Relaxed structures from a DFT study of the Σ49 (9-14)[11-2] symmetric tilt grain boundary in fcc Cu

They can include metastable forms and reference structures, such as a clean host or a free molecule. Learned potentials proposed many of the starting structures, and made any amorphous part.

One form of the boundary (Cu132), relaxed in r2SCAN:
132
Lattice="4.3793 0 0 -1.4598 14.4508 0 0 0 24.4424" pbc="T T T"
Cu -1.119 12.349 0.012
Cu 1.111 3.588 0.316
Cu 1.827 9.123 0.395
Cu 4.009 0.287 0.6
Cu 0.369 5.911 0.863
Cu 1.055 11.471 0.913
Cu 3.296 2.703 1.17
Cu -0.346 8.248 1.353
Cu 0.343 13.822 1.497
Cu 2.57 5.045 1.781
Cu 3.258 10.585 1.834
Cu 1.069 1.789 2.039
Cu 1.869 7.381 2.231
Cu 2.535 12.903 2.304
Cu 1.105 9.77 2.737
Cu 0.385 4.18 2.754
Cu 3.236 0.9 2.891
Cu -0.35 6.496 3.254
Cu 0.272 11.988 3.312
Cu 2.576 3.218 3.471
Cu 3.332 8.933 3.704
Cu 1.051 0.007 3.806
Cu 1.862 5.702 4.2
Cu 2.461 11.146 4.307
Cu 0.271 2.261 4.359
Cu 1.146 8.074 4.419
Cu 1.771 13.539 4.435
Cu 2.495 1.329 5.553
Cu 1.718 3.737 5.553
Cu -0.435 4.823 5.553
Cu 3.351 7.287 5.553
Cu 0.276 10.25 5.553
Cu -0.406 12.724 5.553
Cu 0.271 2.261 6.747
Cu 1.146 8.074 6.686
Cu 1.771 13.539 6.67
Cu 2.461 11.146 6.798
Cu 1.862 5.702 6.905
Cu 1.051 0.007 7.299
Cu 3.332 8.933 7.401
Cu 2.576 3.218 7.634
Cu 0.272 11.988 7.794
Cu -0.35 6.496 7.852
Cu 3.236 0.9 8.214
Cu 0.385 4.18 8.351
Cu 1.105 9.77 8.369
Cu 2.535 12.903 8.801
Cu 1.869 7.381 8.874
Cu 1.069 1.789 9.066
Cu 2.57 5.045 9.325
Cu 3.258 10.585 9.271
Cu 0.343 13.822 9.608
Cu -0.346 8.248 9.752
Cu 3.296 2.703 9.935
Cu 0.369 5.911 10.242
Cu 1.055 11.471 10.192
Cu 4.009 0.287 10.505
Cu 1.827 9.123 10.71
Cu 1.111 3.588 10.789
Cu -1.119 12.349 11.093
Cu 2.561 6.789 11.209
Cu 1.837 1.189 11.37
Cu -0.378 9.984 11.615
Cu 3.297 4.467 11.712
Cu 1.083 13.262 11.957
Cu 0.358 7.662 12.118
Cu 4.039 2.102 12.233
Cu 1.809 10.863 12.537
Cu 1.093 5.328 12.616
Cu -1.089 14.164 12.821
Cu 1.864 2.98 13.134
Cu 2.55 8.54 13.085
Cu -0.377 11.748 13.391
Cu 3.265 6.203 13.575
Cu 2.577 0.629 13.718
Cu 0.349 9.405 14.002
Cu -0.339 3.866 14.055
Cu 1.85 12.662 14.26
Cu 0.385 1.548 14.526
Cu 1.05 7.069 14.453
Cu 1.815 4.681 14.958
Cu 2.535 10.271 14.975
Cu -0.316 13.55 15.112
Cu 2.648 2.463 15.533
Cu 3.269 7.955 15.475
Cu 0.344 11.233 15.692
Cu -0.413 5.518 15.925
Cu 1.869 14.443 16.027
Cu 1.057 8.749 16.421
Cu 0.458 3.305 16.528
Cu 1.773 6.377 16.64
Cu 2.648 12.19 16.58
Cu 1.148 0.912 16.656
Cu 3.325 1.727 17.774
Cu 2.644 4.201 17.774
Cu -0.432 7.163 17.774
Cu 3.355 9.628 17.774
Cu 1.201 10.714 17.774
Cu 0.425 13.122 17.774
Cu 1.148 0.912 18.891
Cu 1.773 6.377 18.908
Cu 0.458 3.305 19.02
Cu 2.648 12.19 18.968
Cu 1.057 8.749 19.126
Cu 1.869 14.443 19.52
Cu -0.413 5.518 19.622
Cu 0.344 11.233 19.855
Cu 2.648 2.463 20.015
Cu 3.269 7.955 20.073
Cu -0.316 13.55 20.435
Cu 1.815 4.681 20.59
Cu 2.535 10.271 20.572
Cu 0.385 1.548 21.022
Cu 1.05 7.069 21.095
Cu 1.85 12.662 21.287
Cu -0.339 3.866 21.492
Cu 0.349 9.405 21.546
Cu 2.577 0.629 21.83
Cu 3.265 6.203 21.973
Cu -0.377 11.748 22.157
Cu 1.864 2.98 22.414
Cu 2.55 8.54 22.463
Cu -1.089 14.164 22.726
Cu 1.093 5.328 22.931
Cu 1.809 10.863 23.011
Cu 4.039 2.102 23.314
Cu 0.358 7.662 23.43
Cu 1.083 13.262 23.591
Cu 3.297 4.467 23.836
Cu -0.378 9.984 23.933
Cu 1.837 1.189 24.178
Cu 2.561 6.789 24.339

One form of the boundary (Cu132), relaxed in r2SCAN:
132
Lattice="4.3793 0 0 -1.4598 14.4508 0 0 0 24.3897" pbc="T T T"
Cu 0.745 0.718 0.083
Cu 1.506 6.325 0.267
Cu 2.256 11.929 0.374
Cu -0.007 3.049 0.656
Cu 0.782 8.671 0.772
Cu 1.49 14.301 0.938
Cu 3.701 5.419 1.16
Cu 0.064 11.032 1.29
Cu 2.184 2.165 1.549
Cu 2.984 7.8 1.686
Cu -0.708 13.414 1.838
Cu 1.48 4.509 2.041
Cu 2.267 10.152 2.133
Cu 0.01 1.292 2.51
Cu 0.801 6.947 2.665
Cu 1.489 12.553 2.687
Cu 3.622 3.574 3.035
Cu 0.051 9.262 3.138
Cu 2.218 0.372 3.287
Cu 2.99 5.999 3.405
Cu -0.679 11.687 3.611
Cu 1.479 2.759 3.977
Cu 2.279 8.504 4.048
Cu 2.855 13.909 4.229
Cu 0.683 5.053 4.259
Cu 1.513 10.819 4.313
Cu 3.674 1.93 5.161
Cu 1.487 0.866 5.445
Cu 2.894 4.31 5.435
Cu 2.01 6.629 5.407
Cu -0.684 10.065 5.439
Cu 0.672 12.958 5.424
Cu -0.135 7.626 5.612
Cu 0.628 5.122 6.609
Cu 1.453 10.852 6.571
Cu 2.778 13.993 6.642
Cu 1.395 2.796 6.848
Cu 2.165 8.528 6.808
Cu -0.746 11.745 7.239
Cu 2.911 6.038 7.461
Cu 2.139 0.419 7.62
Cu -0.043 9.307 7.744
Cu 3.552 3.614 7.824
Cu 0.713 6.993 8.219
Cu 1.422 12.602 8.178
Cu -0.059 1.343 8.379
Cu 2.189 10.195 8.743
Cu 1.403 4.545 8.82
Cu -0.785 13.455 9.036
Cu 2.896 7.841 9.189
Cu 2.112 2.218 9.315
Cu -0.014 11.082 9.576
Cu 3.619 5.459 9.709
Cu 1.42 14.345 9.943
Cu 0.699 8.718 10.105
Cu -0.083 3.095 10.216
Cu 2.178 11.974 10.499
Cu 1.424 6.362 10.601
Cu 0.676 0.764 10.796
Cu 2.899 9.605 11.038
Cu 2.122 3.994 11.146
Cu -0.016 12.85 11.367
Cu 3.609 7.246 11.532
Cu 2.859 1.648 11.7
Cu 0.717 10.502 11.92
Cu -0.06 4.89 12.028
Cu 2.174 13.733 12.277
Cu 1.414 8.126 12.461
Cu 0.663 2.522 12.569
Cu 2.927 11.402 12.85
Cu 2.137 5.78 12.966
Cu 1.429 0.15 13.133
Cu -0.781 9.031 13.355
Cu 2.855 3.419 13.484
Cu 0.736 12.286 13.744
Cu -0.065 6.651 13.881
Cu 3.628 1.037 14.032
Cu 1.44 9.942 14.236
Cu 0.653 4.298 14.328
Cu 2.91 13.159 14.705
Cu 1.431 1.897 14.882
Cu 2.119 7.503 14.859
Cu -0.703 10.877 15.229
Cu 2.868 5.189 15.333
Cu 0.701 14.079 15.482
Cu -0.07 8.452 15.6
Cu 3.598 2.764 15.806
Cu 0.641 5.947 16.243
Cu 1.44 11.692 16.172
Cu 0.065 0.542 16.424
Cu 1.407 3.632 16.508
Cu 2.236 9.398 16.454
Cu -0.755 12.521 17.356
Cu 2.247 1.493 17.619
Cu 3.603 4.386 17.634
Cu 0.909 7.822 17.602
Cu 0.026 10.141 17.63
Cu 1.432 13.585 17.64
Cu 3.055 6.825 17.807
Cu 0.141 0.458 18.837
Cu 1.466 3.599 18.766
Cu 2.291 9.329 18.804
Cu 0.754 5.923 19.003
Cu 1.524 11.655 19.043
Cu 3.665 2.706 19.434
Cu 0.009 8.412 19.656
Cu 0.781 14.032 19.814
Cu 2.962 5.144 19.939
Cu -0.632 10.836 20.019
Cu 1.498 1.849 20.373
Cu 2.206 7.458 20.414
Cu 2.978 13.108 20.574
Cu 0.73 4.256 20.938
Cu 1.516 9.906 21.014
Cu 3.704 0.995 21.23
Cu 0.024 6.61 21.383
Cu 0.807 12.233 21.51
Cu 2.934 3.369 21.771
Cu -0.699 8.991 21.904
Cu 1.499 0.106 22.138
Cu 2.22 5.733 22.299
Cu 3.003 11.356 22.411
Cu 0.741 2.477 22.694
Cu 1.495 8.088 22.796
Cu 2.244 13.687 22.991
Cu 0.021 4.845 23.233
Cu 0.798 10.457 23.341
Cu 2.935 1.601 23.562
Cu -0.69 7.205 23.727
Cu 0.061 12.803 23.895
Cu 2.202 3.949 24.115
Cu 2.979 9.561 24.223

One form of the boundary (Cu132), relaxed in r2SCAN:
132
Lattice="4.3793 0 0 -1.4598 14.4508 0 0 0 24.3895" pbc="T T T"
Cu 2.935 1.601 0.113
Cu -0.69 7.205 0.279
Cu 0.06 12.803 0.446
Cu 2.202 3.949 0.666
Cu 2.979 9.562 0.774
Cu 0.745 0.718 1.024
Cu 1.506 6.325 1.208
Cu 2.256 11.929 1.315
Cu -0.007 3.049 1.597
Cu 0.782 8.671 1.713
Cu 1.49 14.301 1.879
Cu 3.701 5.42 2.101
Cu 0.064 11.033 2.231
Cu 2.183 2.165 2.491
Cu 2.984 7.801 2.627
Cu -0.709 13.415 2.779
Cu 1.48 4.509 2.982
Cu 2.267 10.153 3.074
Cu 0.009 1.292 3.451
Cu 0.8 6.948 3.606
Cu 1.488 12.554 3.628
Cu 3.622 3.574 3.976
Cu 0.051 9.262 4.079
Cu 2.218 0.372 4.228
Cu 2.989 5.999 4.346
Cu -0.679 11.687 4.552
Cu 1.479 2.76 4.918
Cu 2.278 8.504 4.989
Cu 0.683 5.053 5.2
Cu 2.854 13.909 5.17
Cu 1.512 10.819 5.254
Cu 3.674 1.93 6.103
Cu 2.01 6.629 6.348
Cu 1.487 0.866 6.386
Cu 2.894 4.31 6.376
Cu -0.684 10.065 6.381
Cu 0.672 12.958 6.365
Cu -0.135 7.626 6.552
Cu 1.453 10.852 7.512
Cu 0.629 5.122 7.55
Cu 2.778 13.992 7.583
Cu 2.165 8.528 7.749
Cu 1.396 2.796 7.789
Cu -0.746 11.745 8.18
Cu 2.911 6.038 8.402
Cu 2.139 0.418 8.56
Cu -0.042 9.307 8.685
Cu 3.552 3.614 8.765
Cu 1.422 12.602 9.119
Cu 0.714 6.993 9.16
Cu -0.058 1.343 9.32
Cu 2.189 10.195 9.684
Cu 1.404 4.545 9.761
Cu -0.785 13.455 9.977
Cu 2.896 7.841 10.13
Cu 2.112 2.218 10.256
Cu -0.014 11.082 10.517
Cu 3.619 5.459 10.65
Cu 1.421 14.345 10.884
Cu 0.7 8.718 11.046
Cu -0.083 3.095 11.157
Cu 2.178 11.974 11.44
Cu 1.425 6.362 11.542
Cu 0.676 0.764 11.737
Cu 2.899 9.605 11.979
Cu 2.122 3.994 12.087
Cu -0.015 12.85 12.308
Cu 3.609 7.245 12.473
Cu 2.859 1.648 12.641
Cu 0.718 10.501 12.861
Cu -0.059 4.889 12.969
Cu 2.174 13.732 13.218
Cu 1.414 8.126 13.402
Cu 0.663 2.522 13.51
Cu 2.927 11.402 13.792
Cu 2.137 5.78 13.907
Cu 1.429 0.15 14.074
Cu -0.781 9.031 14.296
Cu 2.856 3.418 14.425
Cu 0.736 12.285 14.685
Cu -0.065 6.65 14.822
Cu 3.628 1.036 14.974
Cu 1.44 9.941 15.177
Cu 0.653 4.298 15.269
Cu 2.91 13.159 15.646
Cu 1.431 1.897 15.823
Cu 2.119 7.503 15.8
Cu -0.702 10.877 16.171
Cu 2.869 5.189 16.274
Cu 0.702 14.079 16.423
Cu -0.07 8.452 16.541
Cu 3.599 2.764 16.747
Cu 1.441 11.691 17.113
Cu 0.641 5.947 17.184
Cu 0.065 0.542 17.365
Cu 1.407 3.632 17.449
Cu 2.236 9.398 17.395
Cu -0.754 12.521 18.297
Cu 0.909 7.822 18.543
Cu 2.248 1.493 18.56
Cu 3.603 4.386 18.575
Cu 0.026 10.14 18.571
Cu 1.433 13.584 18.581
Cu 3.055 6.824 18.747
Cu 1.466 3.599 19.707
Cu 2.291 9.329 19.745
Cu 0.141 0.459 19.778
Cu 0.754 5.923 19.944
Cu 1.524 11.655 19.984
Cu 3.665 2.706 20.375
Cu 0.008 8.413 20.597
Cu 0.78 14.032 20.755
Cu 2.962 5.144 20.88
Cu -0.633 10.837 20.96
Cu 1.498 1.849 21.314
Cu 2.206 7.458 21.355
Cu 2.978 13.108 21.514
Cu 0.73 4.256 21.879
Cu 1.516 9.906 21.955
Cu 3.704 0.995 22.171
Cu 0.023 6.61 22.324
Cu 0.807 12.233 22.451
Cu 2.933 3.369 22.712
Cu -0.7 8.992 22.845
Cu 1.499 0.106 23.079
Cu 2.22 5.733 23.24
Cu 3.003 11.356 23.351
Cu 0.741 2.477 23.635
Cu 1.495 8.089 23.737
Cu 2.244 13.687 23.932
Cu 0.02 4.846 24.174
Cu 0.797 10.457 24.282

One form of the boundary (Cu132), relaxed in r2SCAN:
132
Lattice="4.3793 0 0 -1.4598 14.4508 0 0 0 24.4322" pbc="T T T"
Cu 1.368 7.157 0.188
Cu 2.109 12.754 0.213
Cu -0.041 3.932 0.514
Cu 0.629 9.522 0.636
Cu 2.838 0.671 0.779
Cu 3.573 6.298 1.084
Cu -0.076 11.882 1.109
Cu 2.127 3.038 1.412
Cu 2.811 8.647 1.587
Cu -0.815 14.237 1.646
Cu 1.396 5.413 2.001
Cu 2.119 10.995 2.059
Cu -0.071 2.126 2.266
Cu 0.628 7.765 2.517
Cu 1.373 13.349 2.556
Cu 3.596 4.528 2.828
Cu -0.053 10.107 2.924
Cu 2.097 1.226 3.154
Cu -0.798 12.495 3.442
Cu 2.833 6.918 3.452
Cu 1.37 3.632 3.769
Cu 2.087 9.205 3.948
Cu 4.268 0.29 4.035
Cu 0.656 6.062 4.362
Cu 1.429 11.638 4.394
Cu 3.585 2.737 4.568
Cu -0.095 8.363 4.928
Cu 0.594 13.846 4.962
Cu 2.848 5.112 5.082
Cu -0.762 10.757 5.089
Cu 1.323 1.757 5.447
Cu 2.075 7.486 6.051
Cu 3.494 0.925 6.241
Cu 0.665 4.437 6.221
Cu 1.453 9.96 6.214
Cu 2.818 12.965 6.185
Cu 2.738 3.225 6.792
Cu 3.107 5.576 7.346
Cu -0.716 10.77 7.34
Cu -0.099 8.364 7.421
Cu 0.62 13.847 7.41
Cu 0.426 2.426 7.61
Cu 1.487 11.657 8.022
Cu 0.915 6.278 8.111
Cu 0.003 0.226 8.355
Cu 2.129 9.216 8.466
Cu 1.678 4.012 8.768
Cu 2.316 1.469 8.977
Cu -0.715 12.489 8.986
Cu 3.048 7.069 9.169
Cu 0.021 10.12 9.507
Cu 3.852 4.707 9.592
Cu 1.449 13.429 9.802
Cu 0.138 2.28 10.046
Cu 0.807 7.869 10.034
Cu 2.2 11.036 10.356
Cu 1.604 5.592 10.574
Cu -0.669 14.364 10.664
Cu 2.321 3.172 10.981
Cu 2.962 8.748 10.958
Cu 0.038 11.953 11.278
Cu 2.99 0.822 11.484
Cu -0.61 6.412 11.486
Cu 0.115 4.044 11.923
Cu 0.772 9.617 11.865
Cu 2.245 12.873 12.113
Cu 0.811 1.697 12.429
Cu 1.552 7.294 12.404
Cu 2.96 10.519 12.73
Cu 2.29 4.929 12.853
Cu 0.082 13.78 12.996
Cu 2.996 2.569 13.326
Cu -0.654 8.152 13.301
Cu 0.792 11.413 13.628
Cu 0.109 5.804 13.804
Cu 3.734 0.214 13.862
Cu 1.524 9.038 14.217
Cu 0.8 3.456 14.275
Cu 2.991 12.325 14.482
Cu 2.292 6.686 14.733
Cu 1.547 1.102 14.772
Cu -0.677 9.923 15.044
Cu 2.972 4.344 15.14
Cu 0.823 13.225 15.37
Cu 3.717 1.956 15.658
Cu 0.086 7.533 15.668
Cu 1.549 10.819 15.985
Cu 0.833 5.245 16.164
Cu -1.348 14.161 16.251
Cu 1.491 2.813 16.61
Cu 2.263 8.389 16.578
Cu -0.665 11.714 16.784
Cu 3.015 6.088 17.144
Cu 2.325 0.605 17.178
Cu 3.681 3.694 17.305
Cu 0.072 9.339 17.298
Cu 1.597 12.694 17.663
Cu 0.845 6.965 18.267
Cu 0.101 1.486 18.401
Cu 1.466 4.49 18.43
Cu 2.255 10.014 18.437
Cu -0.575 13.526 18.458
Cu 0.181 11.226 19.008
Cu 2.3 0.604 19.626
Cu 3.635 3.68 19.556
Cu 3.019 6.087 19.637
Cu -0.188 8.875 19.562
Cu 2.494 12.025 19.826
Cu 1.433 2.794 20.238
Cu 2.004 8.173 20.327
Cu 2.917 14.224 20.571
Cu 0.791 5.235 20.682
Cu 1.242 10.438 20.984
Cu 3.634 1.962 21.202
Cu 0.604 12.982 21.193
Cu -0.129 7.382 21.385
Cu 2.898 4.331 21.723
Cu -0.932 9.744 21.808
Cu 1.471 1.022 22.018
Cu 2.113 6.582 22.25
Cu 2.782 12.171 22.262
Cu 0.719 3.415 22.572
Cu 1.316 8.859 22.79
Cu 3.589 0.086 22.88
Cu -0.043 5.702 23.174
Cu 0.599 11.279 23.197
Cu 2.881 2.498 23.494
Cu 3.53 8.039 23.702
Cu -0.07 13.629 23.7
Cu 2.147 4.834 24.081
Cu 2.805 10.407 24.139
Cu 0.674 1.578 24.329

The cleaved cell (Cu132), relaxed in r2SCAN:
132
Lattice="4.3793 0 0 -1.4598 14.4508 0 0 0 37.4424" pbc="T T F"
Cu 1.849 13.538 6.886
Cu 1.147 7.963 7.059
Cu 0.398 2.328 7.215
Cu 2.544 11.189 7.359
Cu 1.832 5.608 7.531
Cu -0.355 14.43 7.65
Cu 3.32 8.858 7.82
Cu 2.57 3.259 7.983
Cu 0.347 12.065 8.131
Cu -0.361 6.488 8.295
Cu 3.277 0.902 8.49
Cu 1.104 9.747 8.692
Cu 0.369 4.146 8.834
Cu 2.568 12.953 9.091
Cu 1.866 7.372 9.268
Cu 1.12 1.76 9.44
Cu 3.306 10.594 9.627
Cu 2.589 5.011 9.785
Cu 0.375 13.839 9.986
Cu -0.337 8.25 10.168
Cu 3.303 2.659 10.325
Cu 1.089 11.481 10.537
Cu 0.379 5.903 10.686
Cu 4.012 0.286 10.862
Cu 1.833 9.132 11.076
Cu 1.106 3.555 11.217
Cu -1.113 12.365 11.423
Cu 2.561 6.793 11.611
Cu 1.827 1.18 11.767
Cu -0.371 10.004 11.986
Cu 3.292 4.448 12.134
Cu 1.082 13.258 12.336
Cu 0.36 7.671 12.526
Cu 4.019 2.08 12.641
Cu 1.808 10.874 12.903
Cu 1.091 5.322 13.04
Cu -1.106 14.153 13.201
Cu 2.547 8.548 13.467
Cu 1.845 2.966 13.555
Cu -0.392 11.762 13.752
Cu 3.258 6.205 13.978
Cu 2.551 0.612 14.114
Cu 0.341 9.417 14.377
Cu -0.353 3.859 14.47
Cu 1.832 12.659 14.65
Cu 0.352 1.53 14.929
Cu 1.044 7.082 14.857
Cu 2.519 10.276 15.344
Cu 1.804 4.681 15.381
Cu -0.349 13.546 15.507
Cu 2.617 2.447 15.934
Cu 3.26 7.971 15.866
Cu 0.325 11.237 16.054
Cu -0.421 5.529 16.336
Cu 1.834 14.425 16.434
Cu 1.039 8.772 16.819
Cu 0.425 3.297 16.935
Cu 1.765 6.4 17.046
Cu 2.626 12.164 16.982
Cu 1.111 0.904 17.064
Cu 3.282 1.721 18.177
Cu 2.606 4.207 18.184
Cu -0.444 7.19 18.177
Cu 3.278 9.636 18.232
Cu 1.109 10.741 18.167
Cu 0.376 13.132 18.183
Cu 1.104 0.914 19.302
Cu 1.763 6.406 19.314
Cu 0.422 3.306 19.426
Cu 2.609 12.17 19.375
Cu 1.044 8.777 19.538
Cu 1.827 14.431 19.922
Cu -0.424 5.535 20.021
Cu 0.318 11.239 20.281
Cu 2.616 2.458 20.417
Cu 3.264 7.977 20.487
Cu -0.357 13.547 20.843
Cu 1.802 4.691 20.982
Cu 2.517 10.283 21.009
Cu 0.346 1.538 21.435
Cu 1.047 7.093 21.504
Cu 1.821 12.664 21.708
Cu -0.355 3.868 21.889
Cu 0.34 9.427 21.975
Cu 2.544 0.615 22.238
Cu 3.261 6.217 22.377
Cu -0.399 11.765 22.594
Cu 1.841 2.973 22.8
Cu 2.546 8.562 22.891
Cu -1.114 14.156 23.152
Cu 1.09 5.336 23.322
Cu 1.799 10.885 23.459
Cu 4.007 2.088 23.722
Cu 0.357 7.687 23.836
Cu 1.071 13.26 24.027
Cu 3.288 4.455 24.222
Cu -0.38 10.013 24.371
Cu 1.815 1.179 24.582
Cu 2.561 6.806 24.736
Cu -1.119 12.369 24.923
Cu 1.101 3.559 25.125
Cu 1.825 9.145 25.278
Cu 4.001 0.29 25.48
Cu 0.374 5.924 25.661
Cu 1.079 11.49 25.826
Cu 3.279 2.667 26.035
Cu -0.357 8.271 26.2
Cu 0.354 13.852 26.38
Cu 2.569 5.035 26.571
Cu 3.283 10.61 26.742
Cu 1.091 1.769 26.925
Cu 1.852 7.385 27.094
Cu 2.56 12.963 27.27
Cu 0.389 4.138 27.459
Cu 1.118 9.727 27.642
Cu 3.298 0.872 27.819
Cu -0.329 6.5 28.001
Cu 0.382 12.088 28.171
Cu 2.577 3.246 28.355
Cu 3.286 8.867 28.593
Cu 1.084 0.018 28.756
Cu 1.832 5.64 28.95
Cu 2.539 11.201 29.137
Cu 0.347 2.352 29.312
Cu 1.117 7.989 29.45
Cu 1.837 13.572 29.614
Cu -0.341 4.722 29.794
Cu 0.356 10.327 29.904
Cu 2.541 1.467 30.075
Cu 3.328 7.068 30.23
Cu -0.336 12.678 30.381
Cu 1.861 3.823 30.557

The cleaved cell (Cu132), relaxed in r2SCAN:
132
Lattice="4.3793 0 0 -1.4598 14.4508 0 0 0 37.4424" pbc="T T F"
Cu -0.377 12.682 6.465
Cu 1.827 13.518 7.236
Cu 1.157 7.959 7.483
Cu 0.387 2.351 7.637
Cu 2.545 11.17 7.728
Cu 1.833 5.603 7.958
Cu 1.103 0.016 8.056
Cu 3.329 8.854 8.246
Cu 2.566 3.256 8.412
Cu 0.375 12.038 8.611
Cu -0.359 6.487 8.72
Cu 3.28 0.894 8.914
Cu 1.118 9.734 9.125
Cu 0.367 4.148 9.266
Cu 2.563 12.96 9.525
Cu 1.868 7.368 9.695
Cu 1.118 1.759 9.857
Cu 3.296 10.592 10.048
Cu 2.589 5.01 10.214
Cu 0.375 13.844 10.405
Cu -0.336 8.248 10.595
Cu 3.301 2.661 10.753
Cu 1.088 11.478 10.962
Cu 0.379 5.902 11.115
Cu 4.014 0.289 11.287
Cu 1.834 9.127 11.509
Cu 1.105 3.551 11.643
Cu -1.106 12.362 11.852
Cu 2.561 6.791 12.04
Cu 1.829 1.178 12.191
Cu -0.373 10 12.414
Cu 3.292 4.447 12.564
Cu 1.086 13.258 12.758
Cu 0.359 7.668 12.955
Cu 4.019 2.079 13.067
Cu 1.809 10.874 13.322
Cu 1.091 5.32 13.467
Cu -1.104 14.15 13.623
Cu 2.547 8.545 13.899
Cu 1.845 2.963 13.982
Cu -0.389 11.759 14.182
Cu 3.258 6.204 14.409
Cu 2.551 0.61 14.541
Cu 0.342 9.416 14.804
Cu -0.353 3.858 14.898
Cu 1.83 12.658 15.074
Cu 1.043 7.08 15.286
Cu 0.352 1.527 15.353
Cu 1.804 4.679 15.808
Cu 2.519 10.277 15.767
Cu -0.351 13.543 15.93
Cu 3.261 7.971 16.299
Cu 2.616 2.444 16.361
Cu 0.325 11.235 16.486
Cu -0.421 5.527 16.768
Cu 1.831 14.422 16.862
Cu 1.041 8.772 17.245
Cu 0.424 3.294 17.36
Cu 2.624 12.162 17.408
Cu 1.109 0.9 17.488
Cu 1.765 6.398 17.473
Cu 3.279 1.722 18.604
Cu 2.603 4.207 18.616
Cu -0.444 7.188 18.607
Cu 1.111 10.74 18.598
Cu 0.373 13.13 18.612
Cu 3.279 9.634 18.653
Cu 1.102 0.918 19.726
Cu 1.763 6.41 19.742
Cu 2.61 12.173 19.8
Cu 0.418 3.308 19.852
Cu 1.043 8.776 19.964
Cu 1.826 14.433 20.346
Cu -0.424 5.537 20.453
Cu 0.316 11.24 20.71
Cu 2.613 2.461 20.844
Cu 3.265 7.978 20.918
Cu -0.358 13.55 21.268
Cu 1.801 4.694 21.409
Cu 2.516 10.285 21.435
Cu 0.342 1.539 21.86
Cu 1.049 7.095 21.933
Cu 1.821 12.665 22.131
Cu -0.357 3.869 22.318
Cu 0.341 9.429 22.402
Cu 2.54 0.617 22.663
Cu 3.263 6.219 22.807
Cu -0.398 11.769 23.022
Cu 1.838 2.974 23.225
Cu 2.547 8.566 23.321
Cu -1.118 14.158 23.578
Cu 1.092 5.338 23.75
Cu 1.802 10.888 23.882
Cu 4.004 2.085 24.151
Cu 0.361 7.69 24.264
Cu 1.069 13.262 24.451
Cu 3.289 4.454 24.649
Cu -0.374 10.018 24.794
Cu 1.811 1.178 25.008
Cu 2.564 6.811 25.163
Cu -1.119 12.373 25.354
Cu 1.101 3.558 25.55
Cu 1.829 9.153 25.71
Cu 3.996 0.285 25.913
Cu 0.375 5.927 26.086
Cu 1.084 11.498 26.252
Cu 3.279 2.663 26.463
Cu -0.354 8.276 26.628
Cu 0.351 13.848 26.811
Cu 2.57 5.038 26.99
Cu 3.3 10.615 27.161
Cu 1.09 1.764 27.351
Cu 1.856 7.39 27.519
Cu 2.562 12.958 27.711
Cu 0.39 4.139 27.881
Cu 1.126 9.739 28.062
Cu 3.293 0.873 28.247
Cu -0.328 6.502 28.423
Cu 0.358 12.107 28.653
Cu 2.58 3.256 28.773
Cu 3.287 8.876 29.025
Cu -0.392 14.438 29.199
Cu 1.832 5.639 29.37
Cu 2.568 11.228 29.518
Cu 0.355 2.347 29.729
Cu 1.118 7.979 29.87
Cu 1.802 13.573 29.975
Cu -0.341 4.721 30.215
Cu 0.4 10.316 30.292
Cu 2.546 1.48 30.478
Cu 3.327 7.066 30.651
Cu 1.859 3.824 30.978
